Relaxed surfaces of GdFeSc30Te16Se32 (Fmm2)

Miller indices refer to the conventional cell with roughly a = 31.7 Å, b = 10.7 Å, c = 25.1 Å. A slab's termination, or an adsorbate's site, needn't be the most stable one. Unless it was free, the lattice is the bulk crystal's, which may come from another functional.

A (001) slab (1 Fe, 1 Gd, 30 Sc, 32 Se and 16 Te atoms, net moment 12 μB), relaxed in r2SCAN+rVV10 with the first 26 atoms held:
80
Lattice="10.7116 0 0 -5.3558 15.8586 0 0 0 27.9326" pbc="T T F"
Sc 2.679 1.983 11.848
Sc 8.033 1.983 11.848
Sc 2.674 5.952 11.847
Sc 8.037 5.952 11.847
Sc -2.682 9.907 11.847
Sc 2.682 9.907 11.847
Sc -2.677 13.876 11.848
Sc 2.677 13.876 11.848
Te 2.648 0 13.957
Te 8.064 0 13.957
Te 2.742 3.973 13.958
Te 7.97 3.973 13.958
Te -2.678 7.929 13.965
Te 2.678 7.929 13.965
Te -2.614 11.886 13.958
Te 2.614 11.886 13.958
Sc 2.687 1.996 16.061
Sc 8.025 1.996 16.061
Sc 2.681 5.95 16.08
Sc 8.03 5.95 16.08
Sc -2.675 9.908 16.08
Sc 2.675 9.908 16.08
Sc -2.669 13.863 16.061
Sc 2.669 13.863 16.061
Se 0 2.091 16.225
Se 5.356 13.767 16.225
Te 5.356 2.104 7.701
Te 0 13.754 7.701
Te 0 5.951 7.832
Te 5.356 9.908 7.832
Sc 5.356 0 9.521
Sc 5.356 3.676 9.899
Sc 0 4.212 9.928
Sc 0 7.735 9.91
Sc 5.356 8.123 9.91
Sc 5.356 11.646 9.928
Sc 0 12.183 9.899
Se 2.54 0 9.959
Se 8.172 0 9.959
Se 2.658 3.947 10.028
Se 8.053 3.947 10.028
Se -2.678 7.929 10.019
Se 2.678 7.929 10.019
Se -2.697 11.911 10.028
Se 2.697 11.911 10.028
Sc 0 0 10.362
Se 5.356 5.924 11.457
Se 0 9.935 11.457
Se 5.356 1.819 11.689
Se 0 14.04 11.689
Se 0 2.123 11.768
Se 5.356 13.735 11.768
Se 0 5.975 11.855
Se 5.356 9.883 11.855
Se 0 5.991 16.063
Se 5.356 9.867 16.063
Se 5.356 1.819 16.183
Se 0 14.039 16.183
Se 5.356 5.908 16.488
Se 0 9.951 16.488
Se 2.735 0 17.919
Se 7.977 0 17.919
Se 2.666 3.944 17.912
Se 8.045 3.944 17.912
Se -2.678 7.929 17.908
Se 2.678 7.929 17.908
Se -2.69 11.915 17.912
Se 2.69 11.915 17.912
Gd 0 0 17.977
Sc 5.356 3.617 17.981
Sc 0 4.228 17.97
Sc 0 7.741 18.022
Sc 5.356 8.118 18.022
Sc 5.356 11.631 17.97
Sc 0 12.242 17.981
Fe 5.356 0 18.497
Te 0 5.943 20.092
Te 5.356 9.916 20.092
Te 5.356 1.963 20.178
Te 0 13.896 20.178

A (001) slab (1 Fe, 1 Gd, 30 Sc, 32 Se and 16 Te atoms, net moment 12 μB), relaxed in r2SCAN+rVV10 with the first 28 atoms held:
80
Lattice="10.7116 0 0 -5.3558 15.8586 0 0 0 28.0536" pbc="T T F"
Sc 2.679 1.983 11.903
Sc 8.033 1.983 11.903
Sc 2.674 5.952 11.902
Sc 8.037 5.952 11.902
Sc -2.682 9.907 11.902
Sc 2.682 9.907 11.902
Sc -2.677 13.876 11.903
Sc 2.677 13.876 11.903
Te 2.648 0 14.012
Te 8.064 0 14.012
Te 2.742 3.973 14.013
Te 7.97 3.973 14.013
Te -2.678 7.929 14.02
Te 2.678 7.929 14.02
Te -2.614 11.886 14.013
Te 2.614 11.886 14.013
Sc 2.687 1.996 16.116
Sc 8.025 1.996 16.116
Sc 2.681 5.95 16.135
Sc 8.03 5.95 16.135
Sc -2.675 9.908 16.135
Sc 2.675 9.908 16.135
Sc -2.669 13.863 16.116
Sc 2.669 13.863 16.116
Se 0 2.091 16.28
Se 5.356 13.767 16.28
Se 5.356 1.925 16.386
Se 0 13.934 16.386
Te 0 1.971 7.691
Te 5.356 13.887 7.691
Te 0 6.028 7.806
Te 5.356 9.831 7.806
Sc 0 0 9.64
Sc 0 3.882 9.64
Sc 5.356 11.977 9.64
Se 2.848 0 10.017
Se 7.863 0 10.017
Se 2.827 3.946 10.022
Se 7.884 3.946 10.022
Sc 0 7.583 9.987
Sc 5.356 8.276 9.987
Se -2.528 11.913 10.022
Se 2.528 11.913 10.022
Se -2.678 7.929 10.09
Se 2.678 7.929 10.09
Sc 5.356 4.004 10.434
Sc 0 11.854 10.434
Sc 5.356 0 10.491
Se 0 1.967 11.647
Se 5.356 13.892 11.647
Se 0 5.752 11.798
Se 5.356 6.121 11.799
Se 0 9.738 11.799
Se 5.356 10.106 11.798
Se 5.356 2.005 12.092
Se 0 13.854 12.092
Se 0 5.784 16.251
Se 5.356 6.097 16.316
Se 0 9.761 16.316
Se 5.356 10.074 16.251
Fe 5.356 0 17.835
Sc 5.356 4.022 17.792
Sc 0 11.837 17.792
Se 2.866 0 17.973
Se 7.846 0 17.973
Se 2.783 3.973 18.012
Se 7.929 3.973 18.012
Se -2.678 7.929 17.965
Se 2.678 7.929 17.965
Se -2.573 11.886 18.012
Se 2.573 11.886 18.012
Sc 0 7.583 18.085
Sc 5.356 8.276 18.085
Gd 0 0 18.363
Sc 0 3.905 18.362
Sc 5.356 11.953 18.362
Te 0 5.974 20.262
Te 5.356 9.884 20.262
Te 0 2.1 20.498
Te 5.356 13.759 20.498
